Relaxed point defects in Ga2SiSe (I-42d)

Each is one defect in a periodic cell, named by the atoms that it adds and removes. Nearby atoms may have rearranged, and its site needn't be the most stable one. Unless it was free, the lattice is the bulk crystal's, which may come from another functional.

One interstitial Si atom (Ga24Se12Si13, charge +3, atomic moments summing to 0.6 μB), relaxed in r2SCAN:
49
Lattice="2.8394 -8.5181 -5.7406 2.8394 8.5181 -5.7406 8.5181 -2.8394 5.7406" pbc="T T T"
Si 5.723 -2.874 -8.626
Se 8.502 0.009 -8.608
Ga 4.296 1.513 -7.227
Ga 4.3 -4.143 -7.057
Ga 7.122 -1.478 -7.127
Se 5.687 -5.704 -5.706
Si 8.481 -2.859 -5.736
Si 2.84 -2.821 -5.738
Se 5.655 0.014 -5.736
Se 11.348 -0.002 -5.718
Si 2.839 2.878 -5.723
Ga 4.098 -7.079 -4.253
Ga 7.226 -4.271 -4.288
Ga 12.933 -4.128 -4.305
Ga 4.138 -1.454 -4.294
Ga 9.777 -1.414 -4.337
Ga 7.274 1.427 -4.31
Ga 4.306 4.254 -4.321
Si 2.832 -5.627 -2.852
Se 5.679 -2.856 -2.879
Se 11.326 -2.84 -2.863
Si 2.874 -0.044 -2.861
Si 8.492 -0.045 -2.886
Se 5.688 2.797 -2.863
Si 8.489 -5.675 -2.849
Ga 9.949 1.292 -1.575
Ga 7.004 4.485 -1.532
Ga 7.089 -6.958 -1.411
Ga 4.284 -4.402 -1.422
Ga 9.94 -4.437 -1.448
Ga 1.428 -1.296 -1.443
Ga 7.091 -1.312 -1.443
Ga 4.237 1.266 -1.426
Ga 9.833 -10.165 -1.318
Si 5.688 -5.672 0.003
Se 8.512 -2.873 -0.038
Se 2.882 -2.816 -0.01
Si 0.075 0.034 -0.011
Si 5.659 -0.039 -0.043
Se 8.521 2.852 0
Ga 10.083 -7.097 1.425
Ga 6.954 -4.256 1.424
Ga 10.084 -1.575 1.404
Ga 6.805 1.409 1.422
Si 10.048 1.43 1.445
Ga 4.39 -1.391 1.455
Se 8.532 -5.655 2.847
Si 5.688 -2.829 2.842
Se 8.523 -0.015 2.836

One interstitial Si atom (Ga24Se12Si13, charge +1, atomic moments summing to 0.4 μB), loosely relaxed in r2SCAN:
49
Lattice="2.8394 -8.5181 -5.7406 2.8394 8.5181 -5.7406 8.5181 -2.8394 5.7406" pbc="T T T"
Si 5.709 -2.802 -8.573
Ga 4.334 1.516 -7.231
Ga 4.274 -4.108 -7.097
Ga 7.173 -1.525 -7.139
Se 5.665 -0.022 -5.759
Si 2.879 2.796 -5.794
Si 2.858 -8.5 -5.745
Se 5.68 -5.677 -5.736
Si 8.515 -2.859 -5.729
Se 11.334 -0.013 -5.718
Si 8.505 2.826 -5.737
Ga 4.118 -7.098 -4.296
Ga 7.238 -4.264 -4.294
Ga 12.938 -4.17 -4.278
Ga 4.1 -1.44 -4.302
Ga 9.769 -1.408 -4.309
Ga 7.234 1.413 -4.306
Ga 4.265 4.275 -4.332
Se 5.693 -8.51 -2.874
Si 2.859 -5.659 -2.885
Si 8.505 -5.671 -2.854
Se 5.671 -2.844 -2.877
Se 11.329 -2.819 -2.86
Si 2.846 -0.027 -2.864
Si 8.476 -0.023 -2.879
Se 5.653 2.806 -2.875
Si 8.487 5.662 -2.87
Ga 9.956 1.25 -1.536
Ga 7.031 4.432 -1.475
Ga 9.866 -10.141 -1.387
Ga 7.099 -6.948 -1.414
Ga 4.28 -4.412 -1.439
Ga 9.922 -4.404 -1.433
Ga 1.403 -1.276 -1.438
Ga 7.078 -1.285 -1.431
Ga 4.225 1.26 -1.428
Si 11.329 -5.665 0.001
Se 8.479 -2.863 -0.003
Se 2.877 -2.81 -0.014
Si 5.671 0.005 -0.023
Se 8.493 2.872 -0.016
Ga 10.075 -7.11 1.426
Ga 6.908 -4.27 1.44
Ga 10.09 -1.509 1.405
Ga 4.433 -1.394 1.45
Ga 6.885 1.418 1.443
Si 10.23 1.431 1.404
Se 8.513 -5.671 2.854
Se 8.471 -0.048 2.902

One interstitial Si atom (Ga24Se12Si13, charge -1, atomic moments summing to 0.5 μB), loosely relaxed in r2SCAN:
49
Lattice="2.8394 -8.5181 -5.7406 2.8394 8.5181 -5.7406 8.5181 -2.8394 5.7406" pbc="T T T"
Si 5.578 -2.883 -8.751
Si 5.605 2.817 -8.567
Ga 7.6 -1.893 -8.064
Ga 4.225 -4.007 -7.136
Ga 4.415 1.383 -7.068
Se 7.562 -0.823 -5.922
Se 5.628 -5.606 -5.77
Si 14.098 -2.781 -5.773
Se 5.601 5.691 -5.762
Se 11.292 -0.037 -5.709
Si 8.416 2.816 -5.662
Si 5.488 0.109 -5.359
Si 8.527 -2.891 -5.338
Ga 4.006 -6.992 -4.394
Ga 12.848 -4.222 -4.354
Ga 3.976 4.172 -4.389
Ga 4.082 -1.423 -4.259
Ga 7.047 1.497 -4.169
Ga 7.097 -4.344 -4.133
Ga 9.902 -1.429 -4.046
Se 5.783 -8.336 -3.253
Se 11.294 2.858 -2.85
Si 8.481 -5.733 -2.789
Se 5.605 -2.854 -2.777
Si 2.771 -0.017 -2.843
Si 8.521 0.111 -2.847
Se 5.569 3.002 -2.794
Se 11.403 -2.904 -2.745
Ga 9.896 -10.022 -1.5
Ga 7.155 -1.245 -1.47
Ga 4.215 1.304 -1.472
Ga 6.805 4.773 -1.542
Ga 7.006 -6.968 -1.366
Ga 4.197 -4.435 -1.391
Ga 9.889 -4.43 -1.36
Ga 1.336 -1.233 -1.411
Ga 9.899 1.299 -1.34
Si 11.369 -0.105 -0.107
Si 5.733 0.079 -0.12
Se 8.461 -2.841 0.031
Se 8.425 2.931 -0.02
Si 11.292 -5.686 0.09
Ga 4.465 -1.364 1.224
Ga 10.086 -1.418 1.426
Ga 6.926 1.464 1.419
Ga 10.014 -7.132 1.478
Ga 6.868 -4.267 1.458
Si 5.608 -2.731 2.806
Se 8.517 0.063 2.844

One interstitial Si atom (Ga24Se12Si13, charge -3, atomic moments summing to 0.3 μB), loosely relaxed in r2SCAN:
49
Lattice="2.8394 -8.5181 -5.7406 2.8394 8.5181 -5.7406 8.5181 -2.8394 5.7406" pbc="T T T"
Si 5.726 -0.098 -11.332
Ga 6.694 -1.796 -7.49
Ga 4.343 1.533 -7.348
Ga 4.608 -3.884 -6.651
Si 8.366 -2.803 -5.907
Se 5.655 0.051 -5.743
Se 5.877 -5.707 -5.556
Se 11.262 -0.028 -5.595
Si 2.971 -2.624 -5.526
Ga 4.085 4.139 -4.5
Ga 9.601 -1.441 -4.394
Ga 7.271 1.423 -4.378
Ga 4.242 -7.14 -4.275
Ga 12.912 -4.408 -4.298
Ga 7.489 -4.257 -4.229
Ga 4.169 -1.192 -4.125
Si 2.265 4.982 -3.216
Se 11.374 -2.881 -2.978
Se 5.692 2.912 -2.999
Si 8.767 -5.772 -2.926
Si 2.95 -5.668 -2.935
Se 5.739 -2.818 -2.879
Si 8.476 -0.002 -2.898
Se 5.765 -8.515 -2.826
Si 2.771 0.175 -2.846
Se 11.057 -8.11 -1.622
Ga 7.064 4.611 -1.598
Ga 7.227 -6.92 -1.492
Ga 10.123 -4.495 -1.466
Ga 9.95 1.27 -1.53
Ga 4.267 1.384 -1.523
Ga 4.311 -4.387 -1.439
Ga 7.096 -1.26 -1.433
Ga 1.444 -1.214 -1.411
Ga 9.903 -10.202 -1.204
Se 8.501 3.016 -0.352
Si 11.41 -0.12 -0.239
Se 8.553 -2.901 -0.123
Si 5.673 0.101 -0.141
Si 5.762 -5.666 -0.035
Se 2.876 -2.796 0.021
Ga 7.13 1.483 1.141
Ga 10.091 -1.456 1.249
Ga 10.164 -7.069 1.412
Ga 6.983 -4.208 1.407
Ga 4.501 -1.222 1.41
Si 9.094 0.508 1.995
Se 8.567 -5.635 2.845
Si 5.764 -2.691 2.798

One interstitial Ga atom (Ga25Se12Si12, charge +3), relaxed in r2SCAN:
49
Lattice="2.8394 -8.5181 -5.7406 2.8394 8.5181 -5.7406 8.5181 -2.8394 5.7406" pbc="T T T"
Si 5.784 -2.906 -8.589
Se 8.488 0.004 -8.609
Ga 4.272 1.503 -7.255
Ga 4.311 -4.153 -7.055
Ga 7.103 -1.441 -7.099
Se 5.691 -5.717 -5.691
Si 8.464 -2.857 -5.742
Si 2.849 -2.824 -5.74
Se 5.644 0.043 -5.726
Se 11.342 -0.002 -5.72
Si 2.873 2.893 -5.743
Ga 4.087 -7.083 -4.263
Ga 7.218 -4.263 -4.28
Ga 12.956 -4.183 -4.304
Ga 4.133 -1.447 -4.293
Ga 9.781 -1.431 -4.343
Ga 7.299 1.427 -4.308
Ga 4.324 4.251 -4.322
Si 2.826 -5.628 -2.856
Se 5.674 -2.85 -2.874
Se 11.334 -2.872 -2.872
Si 8.512 -0.053 -2.886
Si 2.878 -0.025 -2.863
Se 5.703 2.789 -2.866
Si 8.483 -5.67 -2.847
Ga 9.96 1.299 -1.574
Ga 1.434 -1.287 -1.451
Ga 6.983 4.488 -1.546
Ga 7.08 -6.967 -1.424
Ga 4.281 -4.405 -1.423
Ga 9.928 -4.44 -1.429
Ga 7.096 -1.302 -1.442
Ga 4.248 1.267 -1.419
Ga 9.812 -10.178 -1.308
Si 5.696 -5.667 -0.004
Se 8.525 -2.852 -0.03
Se 2.885 -2.811 -0.022
Si 0.066 0.014 -0.01
Si 5.666 -0.033 -0.037
Se 8.497 2.866 -0.047
Ga 10.083 -7.092 1.421
Ga 6.964 -4.252 1.421
Ga 10.089 -1.538 1.417
Ga 4.394 -1.393 1.447
Ga 6.802 1.418 1.424
Ga 10.002 1.431 1.451
Se 8.539 -5.648 2.842
Si 5.682 -2.834 2.838
Se 8.485 -0.03 2.869

One interstitial Ga atom (Ga25Se12Si12, charge +1), relaxed in r2SCAN:
49
Lattice="2.8394 -8.5181 -5.7406 2.8394 8.5181 -5.7406 8.5181 -2.8394 5.7406" pbc="T T T"
Si 5.686 -2.825 -8.607
Si 5.641 2.807 -8.609
Ga 4.298 -4.098 -7.159
Ga 7.1 -1.561 -7.173
Ga 4.232 1.526 -7.184
Si 2.851 2.865 -5.751
Si 2.854 -8.513 -5.728
Se 5.685 -5.696 -5.742
Si 8.504 -2.832 -5.737
Se 5.669 -0.003 -5.73
Se 11.348 -0.01 -5.732
Si 8.51 2.828 -5.725
Se 5.686 5.665 -5.715
Ga 4.114 -7.104 -4.284
Ga 7.234 -4.278 -4.334
Ga 12.932 -4.248 -4.297
Ga 4.101 -1.443 -4.335
Ga 9.781 -1.431 -4.3
Ga 7.225 1.427 -4.289
Ga 4.115 4.279 -4.288
Se 5.683 -8.519 -2.868
Se 5.582 -2.952 -2.936
Se 11.334 -2.859 -2.872
Si 8.513 0.001 -2.871
Se 5.681 2.864 -2.861
Si 8.435 -5.627 -2.802
Si 2.961 -0.054 -2.795
Ga 6.934 -1.366 -1.612
Ga 10.105 1.375 -1.621
Ga 9.943 -10.101 -1.415
Ga 7.069 -6.98 -1.401
Ga 4.2 -4.476 -1.4
Ga 9.941 -4.416 -1.434
Ga 1.469 -1.252 -1.383
Ga 4.324 1.317 -1.42
Ga 7.097 4.446 -1.431
Si 11.355 -5.694 -0.024
Se 8.535 -2.864 0.009
Si 5.701 -0.009 0.013
Ga 8.535 -0.013 -0.029
Se 8.52 2.878 -0.005
Ga 10.111 -7.124 1.402
Ga 6.934 -4.233 1.411
Ga 4.403 -1.424 1.449
Ga 6.852 1.484 1.541
Ga 10.241 -1.46 1.553
Se 8.616 -5.578 2.782
Si 5.691 -2.829 2.873
Se 8.546 0.004 2.94

One interstitial Ga atom (Ga25Se12Si12, charge +2, atomic moments summing to 0.6 μB), relaxed in r2SCAN:
49
Lattice="2.8394 -8.5181 -5.7406 2.8394 8.5181 -5.7406 8.5181 -2.8394 5.7406" pbc="T T T"
Si 5.748 -2.856 -8.595
Ga 4.294 1.516 -7.225
Ga 4.305 -4.137 -7.069
Ga 7.119 -1.479 -7.122
Si 2.87 2.852 -5.756
Se 5.698 -5.704 -5.711
Si 2.845 -2.828 -5.735
Si 8.488 -2.849 -5.743
Se 5.661 0.018 -5.735
Se 11.344 -0.006 -5.719
Ga 4.109 -7.085 -4.274
Ga 7.238 -4.262 -4.293
Ga 12.942 -4.164 -4.282
Ga 4.133 -1.443 -4.294
Ga 9.781 -1.424 -4.33
Ga 7.273 1.423 -4.31
Ga 4.274 4.261 -4.325
Se 5.672 -8.51 -2.868
Si 2.841 -5.65 -2.864
Si 8.504 -5.669 -2.852
Se 5.683 -2.852 -2.875
Se 11.337 -2.845 -2.864
Si 2.868 -0.031 -2.863
Si 8.505 -0.035 -2.89
Se 5.685 2.8 -2.877
Ga 9.96 1.282 -1.556
Ga 6.996 4.471 -1.53
Ga 7.097 -6.956 -1.423
Ga 4.28 -4.409 -1.43
Ga 9.942 -4.427 -1.433
Ga 1.426 -1.282 -1.44
Ga 7.097 -1.293 -1.444
Ga 4.249 1.269 -1.434
Ga 9.835 -10.175 -1.328
Se 8.478 2.896 -0.061
Si 5.69 -5.677 -0.003
Se 8.509 -2.862 -0.023
Se 2.883 -2.817 -0.021
Si 0.051 0.015 0.002
Si 5.67 -0.021 -0.037
Ga 10.087 -7.102 1.427
Ga 6.944 -4.256 1.43
Ga 10.086 -1.537 1.411
Ga 4.404 -1.393 1.44
Ga 6.841 1.413 1.429
Ga 9.977 1.425 1.446
Se 8.533 -5.655 2.846
Si 5.666 -2.837 2.847
Se 8.468 -0.073 2.915

Se in place of one Si atom (Ga24Se13Si11, charge +2), relaxed in r2SCAN:
48
Lattice="2.8394 -8.5181 -5.7406 2.8394 8.5181 -5.7406 8.5181 -2.8394 5.7406" pbc="T T T"
Si 5.73 -2.852 -8.605
Si 5.627 2.846 -8.588
Ga 4.257 -4.084 -7.161
Ga 7.086 -1.539 -7.155
Ga 4.252 1.531 -7.152
Se 5.678 -5.676 -5.751
Si 8.502 -2.834 -5.754
Si 2.846 -2.812 -5.741
Se 5.669 0 -5.727
Se 11.364 -0.001 -5.732
Se 5.678 5.665 -5.719
Ga 7.244 -4.24 -4.292
Ga 4.111 -1.42 -4.286
Ga 9.764 -1.419 -4.321
Ga 7.252 1.416 -4.31
Ga 4.113 4.221 -4.305
Ga 4.211 -6.985 -4.21
Ga 12.809 -4.375 -4.209
Se 5.672 -8.53 -2.899
Si 8.519 -5.666 -2.876
Se 5.669 -2.839 -2.87
Se 11.351 -2.833 -2.899
Si 8.519 -0.001 -2.879
Si 2.859 0.056 -2.877
Se 5.679 2.827 -2.88
Se 11.348 2.84 -2.857
Si 8.502 5.621 -2.892
Ga 9.821 -9.978 -1.549
Ga 1.542 -1.38 -1.533
Ga 7.106 -6.937 -1.448
Ga 4.28 -4.416 -1.446
Ga 9.925 -4.41 -1.428
Ga 7.107 -1.276 -1.444
Ga 9.942 1.245 -1.438
Ga 4.289 1.275 -1.424
Ga 7.057 4.403 -1.439
Si 5.685 -5.688 -0.005
Se 8.522 -2.834 0
Si 5.707 0.005 -0.01
Si 11.357 -0.011 -0.005
Se 8.516 2.844 -0.027
Ga 10.106 -7.082 1.42
Ga 6.974 -4.26 1.403
Ga 4.437 -1.407 1.423
Ga 10.07 -1.418 1.422
Ga 6.938 1.435 1.44
Se 8.53 0.007 2.887
Se 8.518 -2.839 5.732

Se in place of one Ga atom (Ga23Se13Si12, charge +3), relaxed in r2SCAN:
48
Lattice="2.8394 -8.5181 -5.7406 2.8394 8.5181 -5.7406 8.5181 -2.8394 5.7406" pbc="T T T"
Si 5.675 0.023 -11.415
Si 5.741 -2.878 -8.617
Si 5.63 2.732 -8.645
Se 8.603 -0.299 -8.392
Ga 4.055 -3.986 -7.313
Ga 4.253 1.439 -7.146
Ga 7.025 -1.662 -7.049
Se 5.723 -5.354 -6.048
Si 2.897 2.826 -5.754
Si 8.631 -2.885 -5.702
Se 5.681 -0.042 -5.679
Se 5.719 5.633 -5.744
Se 4.192 -7.122 -4.308
Ga 7.12 -4.188 -4.343
Ga 4.04 -1.395 -4.291
Ga 9.802 -1.415 -4.255
Ga 7.28 1.417 -4.309
Ga 4.178 4.228 -4.327
Ga 12.85 -4.25 -4.189
Si 8.47 -5.67 -2.934
Se 5.605 -2.838 -2.875
Se 5.75 2.868 -2.893
Se 11.302 -2.89 -2.807
Si 8.516 0.02 -2.84
Si 2.809 0.053 -2.845
Ga 7.062 -6.99 -1.465
Ga 4.271 -4.479 -1.462
Ga 7.045 -1.256 -1.458
Ga 10.012 1.261 -1.459
Ga 4.258 1.375 -1.491
Ga 7.171 4.397 -1.456
Ga 9.932 -9.999 -1.414
Ga 9.758 -4.379 -1.397
Ga 1.484 -1.273 -1.371
Se 8.523 -8.5 0.008
Si 5.706 -5.697 -0.007
Si 11.274 -5.612 -0.021
Se 8.455 -2.783 0.005
Si 5.621 0.062 -0.033
Se 8.595 2.86 0.005
Ga 10.091 -7.119 1.38
Ga 7.001 -4.296 1.434
Ga 4.486 -1.47 1.43
Ga 10.084 -1.405 1.404
Ga 6.94 1.473 1.352
Se 8.464 0.043 2.798
Se 8.588 -5.676 2.896
Si 5.779 -2.867 2.886

Se in place of one Ga atom (Ga23Se13Si12, charge +1), relaxed in r2SCAN:
48
Lattice="2.8394 -8.5181 -5.7406 2.8394 8.5181 -5.7406 8.5181 -2.8394 5.7406" pbc="T T T"
Si 5.69 -2.793 -8.682
Si 5.621 2.755 -8.651
Se 8.603 -0.3 -8.372
Ga 4.165 -3.981 -7.329
Ga 4.242 1.445 -7.176
Ga 7.064 -1.718 -7.065
Se 5.738 -5.38 -6.016
Si 2.889 2.831 -5.77
Si 8.55 -2.913 -5.673
Se 5.68 -0.041 -5.718
Se 11.349 -0.027 -5.689
Se 4.208 -7.079 -4.322
Ga 7.226 -4.286 -4.266
Ga 12.9 -4.182 -4.272
Ga 4.07 -1.41 -4.299
Ga 9.739 -1.416 -4.269
Ga 7.244 1.431 -4.305
Ga 4.129 4.27 -4.332
Si 8.459 -5.751 -2.855
Se 11.283 -2.877 -2.851
Se 5.648 -2.843 -2.892
Si 2.843 0.044 -2.869
Se 5.715 2.89 -2.893
Si 8.493 0.023 -2.849
Ga 9.934 -9.982 -1.46
Ga 4.292 -4.462 -1.481
Ga 4.248 1.371 -1.472
Ga 7.078 -7.049 -1.412
Ga 9.809 -4.423 -1.397
Ga 1.477 -1.223 -1.382
Ga 7.035 -1.237 -1.431
Ga 9.976 1.263 -1.447
Ga 7.142 4.411 -1.405
Si 11.324 -11.263 0.016
Si 5.698 -5.707 -0.012
Si 11.325 -5.642 -0.03
Se 2.876 -2.867 -0.018
Se 8.471 -2.801 -0.001
Si 5.615 0.058 -0.011
Se 8.577 2.854 0.009
Ga 10.097 -7.102 1.388
Ga 6.981 -4.291 1.434
Ga 10.094 -1.415 1.405
Ga 6.936 1.455 1.397
Ga 4.469 -1.448 1.458
Se 8.495 0.034 2.805
Se 8.576 -5.671 2.897
Si 5.749 -2.877 2.891

Se in place of one Ga atom (Ga23Se13Si12, charge +2, atomic moments summing to 0.6 μB), relaxed in r2SCAN:
48
Lattice="2.8394 -8.5181 -5.7406 2.8394 8.5181 -5.7406 8.5181 -2.8394 5.7406" pbc="T T T"
Si 5.711 -2.837 -8.649
Si 5.633 2.744 -8.643
Se 8.596 -0.297 -8.384
Ga 4.114 -3.987 -7.312
Ga 4.248 1.445 -7.159
Ga 7.037 -1.689 -7.055
Se 5.732 -5.376 -6.02
Si 2.888 2.826 -5.762
Si 8.596 -2.89 -5.693
Si 14.174 -2.786 -5.699
Se 5.679 -0.041 -5.698
Se 11.355 -0.002 -5.718
Se 4.199 -7.11 -4.312
Ga 7.174 -4.231 -4.303
Ga 4.053 -1.4 -4.297
Ga 9.783 -1.417 -4.256
Ga 7.261 1.422 -4.307
Ga 4.148 4.249 -4.33
Ga 12.874 -4.222 -4.231
Si 8.462 -5.708 -2.898
Se 5.627 -2.834 -2.887
Si 2.825 0.051 -2.861
Se 5.728 2.878 -2.896
Se 11.297 -2.886 -2.826
Si 8.507 0.018 -2.848
Ga 4.291 -4.465 -1.474
Ga 9.995 1.26 -1.455
Ga 4.253 1.368 -1.482
Ga 9.936 -9.989 -1.438
Ga 7.067 -7.01 -1.439
Ga 9.782 -4.404 -1.398
Ga 1.481 -1.247 -1.381
Ga 7.039 -1.241 -1.444
Ga 7.153 4.398 -1.432
Si 5.701 -5.698 -0.004
Si 11.297 -5.626 -0.026
Se 2.875 -2.877 -0.014
Se 8.465 -2.791 -0.002
Si 5.618 0.06 -0.02
Se 8.585 2.853 0.004
Ga 10.099 -7.116 1.381
Ga 6.997 -4.291 1.437
Ga 4.477 -1.462 1.441
Ga 10.083 -1.408 1.408
Ga 6.937 1.467 1.374
Se 8.48 0.042 2.804
Se 8.586 -5.677 2.895
Si 5.764 -2.874 2.891

Si in place of one Se atom (Ga24Se11Si13, charge -2), relaxed in r2SCAN:
48
Lattice="2.8394 -8.5181 -5.7406 2.8394 8.5181 -5.7406 8.5181 -2.8394 5.7406" pbc="T T T"
Si 5.673 0 -11.458
Si 5.729 -2.833 -8.578
Si 5.626 2.837 -8.579
Ga 4.255 -4.074 -7.164
Ga 6.998 -1.47 -7.056
Ga 4.355 1.456 -7.069
Si 8.502 -2.837 -5.794
Si 2.873 2.833 -5.792
Se 5.67 -5.689 -5.74
Si 2.842 -2.811 -5.714
Si 5.679 0 -5.748
Se 11.349 -0.01 -5.74
Si 8.516 2.818 -5.709
Se 5.678 5.675 -5.732
Ga 4.218 -1.326 -4.417
Ga 7.142 1.323 -4.418
Ga 4.092 -7.082 -4.27
Ga 12.934 -4.264 -4.254
Ga 7.258 -4.246 -4.318
Ga 9.748 -1.448 -4.305
Ga 4.077 4.238 -4.297
Se 5.679 -8.525 -2.878
Si 8.515 -5.681 -2.878
Se 5.671 -2.854 -2.88
Se 11.341 -2.835 -2.875
Si 2.85 -0.052 -2.901
Si 8.517 0.051 -2.914
Se 5.683 2.841 -2.876
Ga 7.115 -1.261 -1.486
Ga 4.25 1.26 -1.469
Ga 9.938 -10.091 -1.43
Ga 7.089 -6.943 -1.437
Ga 4.281 -4.439 -1.442
Ga 9.953 -4.42 -1.445
Ga 1.419 -1.252 -1.423
Ga 9.942 1.251 -1.434
Ga 7.09 4.399 -1.44
Se 8.526 -2.825 -0.011
Si 5.683 -0.01 -0.033
Se 8.524 2.836 0.008
Ga 10.103 -7.091 1.425
Ga 6.954 -4.251 1.411
Ga 4.407 -1.406 1.432
Ga 10.136 -1.41 1.425
Ga 6.933 1.412 1.42
Se 8.511 -5.668 2.869
Si 5.684 -2.841 2.863
Se 8.515 -0.001 2.861

Ga in place of one Se atom (Ga25Se11Si12, charge +1), relaxed in r2SCAN:
48
Lattice="2.8394 -8.5181 -5.7406 2.8394 8.5181 -5.7406 8.5181 -2.8394 5.7406" pbc="T T T"
Si 5.643 -2.894 -8.736
Ga 7.063 -1.533 -7.428
Ga 4.298 1.447 -7.404
Ga 4.286 -4.089 -7.187
Si 2.97 -2.685 -5.758
Si 8.404 -2.728 -5.792
Ga 5.583 -0.079 -5.812
Si 2.906 2.669 -5.777
Se 5.693 -5.639 -5.735
Si 8.379 2.686 -5.717
Se 5.653 5.636 -5.746
Ga 4.105 -7.072 -4.373
Ga 12.871 -4.291 -4.392
Ga 9.79 -1.356 -4.402
Ga 4.12 4.165 -4.374
Ga 7.252 -4.205 -4.292
Ga 4.24 -1.354 -4.109
Ga 7.14 1.313 -4.147
Se 5.69 -8.503 -2.974
Si 2.831 -5.647 -2.96
Se 11.28 -2.85 -3.006
Si 8.52 -5.649 -2.854
Se 11.331 2.8 -2.882
Si 8.473 5.681 -2.878
Se 5.674 -2.902 -2.77
Si 8.524 -0.09 -2.843
Si 2.799 -0.035 -2.787
Se 5.622 2.825 -2.832
Ga 9.944 -10.087 -1.482
Ga 7.06 -6.945 -1.452
Ga 9.964 1.212 -1.459
Ga 7.033 4.438 -1.454
Ga 4.197 -4.478 -1.408
Ga 9.952 -4.366 -1.427
Ga 1.364 -1.325 -1.396
Ga 7.129 -1.344 -1.371
Ga 4.221 1.264 -1.378
Se 8.555 -8.468 -0.052
Se 8.473 2.811 -0.052
Si 5.7 -0.008 -0.013
Si 11.327 5.681 -0.02
Se 8.466 -2.92 0.072
Ga 10.138 -6.997 1.374
Ga 4.413 -1.443 1.378
Ga 6.835 -4.364 1.479
Ga 10.082 -1.49 1.461
Ga 6.929 1.414 1.455
Se 8.54 0.006 2.861

Ga in place of one Se atom (Ga25Se11Si12, charge +3), relaxed in r2SCAN:
48
Lattice="2.8394 -8.5181 -5.7406 2.8394 8.5181 -5.7406 8.5181 -2.8394 5.7406" pbc="T T T"
Si 5.63 -2.847 -8.689
Ga 7.202 -1.654 -7.396
Ga 4.121 1.668 -7.425
Ga 4.289 -4.121 -7.188
Si 2.881 -2.825 -5.762
Se 5.706 -5.64 -5.739
Si 8.458 -2.771 -5.711
Si 2.856 2.762 -5.717
Si 8.486 2.768 -5.737
Se 5.693 5.645 -5.746
Ga 5.582 0.107 -5.642
Ga 4.165 -7.101 -4.379
Ga 12.938 -4.254 -4.413
Ga 9.812 -1.364 -4.359
Ga 7.238 -4.237 -4.274
Ga 4.14 4.235 -4.342
Ga 4.012 -1.579 -4.081
Ga 7.354 1.553 -4.06
Se 11.322 -2.839 -2.956
Se 5.705 -8.501 -2.916
Si 2.904 -5.687 -2.929
Si 8.527 -5.658 -2.858
Se 11.354 2.795 -2.881
Se 5.665 -2.891 -2.784
Si 8.509 -0.093 -2.83
Si 2.852 0.076 -2.841
Se 5.653 2.874 -2.821
Ga 9.986 -10.083 -1.497
Ga 1.452 -1.372 -1.456
Ga 7.118 -6.959 -1.435
Ga 4.234 -4.455 -1.391
Ga 9.934 -4.385 -1.421
Ga 7.082 -1.314 -1.364
Ga 4.271 1.301 -1.366
Ga 9.911 1.281 -1.441
Ga 7.084 4.464 -1.438
Si 0.059 0.019 -0.075
Se 8.55 -8.537 -0.036
Se 8.492 -2.874 0.036
Si 5.701 0.023 0.014
Se 8.492 2.854 -0.02
Ga 10.062 -7.111 1.404
Ga 4.423 -1.411 1.413
Ga 10.026 -1.449 1.438
Ga 6.916 -4.288 1.471
Ga 6.953 1.441 1.456
Se 8.541 0.021 2.849
Si 5.663 -2.822 2.864

Ga in place of one Se atom (Ga25Se11Si12, charge -1), relaxed in r2SCAN:
48
Lattice="2.8394 -8.5181 -5.7406 2.8394 8.5181 -5.7406 8.5181 -2.8394 5.7406" pbc="T T T"
Si 5.666 0.009 -11.455
Si 5.63 -2.874 -8.678
Ga 6.892 -1.416 -7.296
Ga 4.464 1.356 -7.28
Ga 4.221 -4.096 -7.184
Se 5.682 -5.67 -5.786
Si 8.359 -2.702 -5.766
Se 11.342 -0.007 -5.752
Si 3.019 2.698 -5.742
Si 8.543 2.836 -5.669
Se 5.687 5.671 -5.712
Ga 5.679 -0.002 -5.485
Ga 4.124 -7.053 -4.334
Ga 12.866 -4.275 -4.344
Ga 7.228 -4.229 -4.31
Ga 4.18 -1.459 -4.328
Ga 9.726 -1.373 -4.314
Ga 7.196 1.428 -4.307
Ga 4.153 4.214 -4.3
Se 5.677 -8.489 -2.913
Si 2.854 -5.65 -2.894
Si 8.519 -5.667 -2.889
Se 11.3 -2.849 -2.942
Si 2.843 -0.099 -2.865
Si 8.535 0.061 -2.851
Se 5.659 -2.893 -2.821
Se 11.37 2.835 -2.847
Se 5.694 2.889 -2.815
Ga 7.115 -1.27 -1.46
Ga 4.251 1.244 -1.473
Ga 9.952 -10.082 -1.436
Ga 7.088 -6.92 -1.427
Ga 4.283 -4.46 -1.39
Ga 9.944 -4.414 -1.435
Ga 1.409 -1.266 -1.385
Ga 10.045 1.181 -1.42
Ga 7.017 4.513 -1.436
Si 11.341 -5.679 0.021
Se 8.535 -2.827 0.004
Si 5.69 0.005 -0.031
Se 8.498 2.842 -0.043
Ga 10.067 -7.097 1.414
Ga 6.959 -4.241 1.449
Ga 10.151 -1.476 1.441
Ga 4.425 -1.399 1.418
Ga 6.948 1.425 1.414
Se 8.538 -0.018 2.824
Si 5.677 -2.81 2.878
